Relaxed point defects in Ta2Nb5Co6 (R-3m)

Each is one defect in a periodic cell, named by the atoms that it adds and removes. Nearby atoms may have rearranged, and its site needn't be the most stable one. Unless it was free, the lattice is the bulk crystal's, which may come from another functional.

One Nb vacancy (Co24Nb19Ta8, net moment 0.3 μB), relaxed in r2SCAN:
51
Lattice="4.8631 -8.4231 0 5.1052 8.5629 -0.0118 4.933 -2.7673 8.7991" pbc="T T T"
Nb 9.958 0.134 -0.002
Nb 4.985 0.183 0.005
Nb 2.651 4.226 0.005
Nb 7.463 4.309 0.016
Nb 4.899 -5.581 0.311
Nb 2.479 -1.39 0.311
Nb 7.448 -1.315 0.308
Co 3.705 -3.476 2.04
Co 6.152 -3.437 2.042
Co 4.962 -1.377 2.042
Co 6.129 -7.692 2.07
Co 7.361 -5.604 2.092
Co 8.677 -3.366 2.071
Co 9.937 -1.31 2.07
Co 3.69 0.754 2.092
Co 6.286 0.775 2.071
Co 8.697 0.837 2.07
Co 7.552 2.891 2.085
Co 6.28 5.094 2.085
Ta 5.039 2.909 2.831
Ta 4.904 -5.584 3.07
Ta 2.479 -1.384 3.07
Ta 7.451 -1.313 3.07
Nb 9.963 0.137 4.331
Nb 7.36 -6.981 4.443
Nb 7.428 -4.15 4.362
Nb 4.936 -2.765 4.416
Nb 9.921 -2.709 4.428
Nb 4.983 0.085 4.362
Nb 7.477 1.523 4.428
Nb 7.529 4.347 4.365
Ta 9.888 -5.522 5.656
Ta 7.434 -1.323 5.74
Ta 12.435 -1.266 5.728
Ta 9.984 2.978 5.728
Co 8.631 -7.671 6.727
Co 7.398 -5.536 6.727
Co 6.201 -3.482 6.715
Co 8.652 -3.434 6.749
Co 11.176 -3.401 6.725
Co 4.948 -1.312 6.715
Co 9.944 -1.217 6.685
Co 6.216 0.787 6.749
Co 8.781 0.797 6.685
Co 11.175 0.836 6.696
Co 7.506 2.956 6.725
Co 8.753 5.053 6.726
Nb 9.883 -5.525 8.436
Nb 7.447 -1.316 8.502
Nb 12.386 -1.225 8.481
Nb 9.996 2.916 8.481
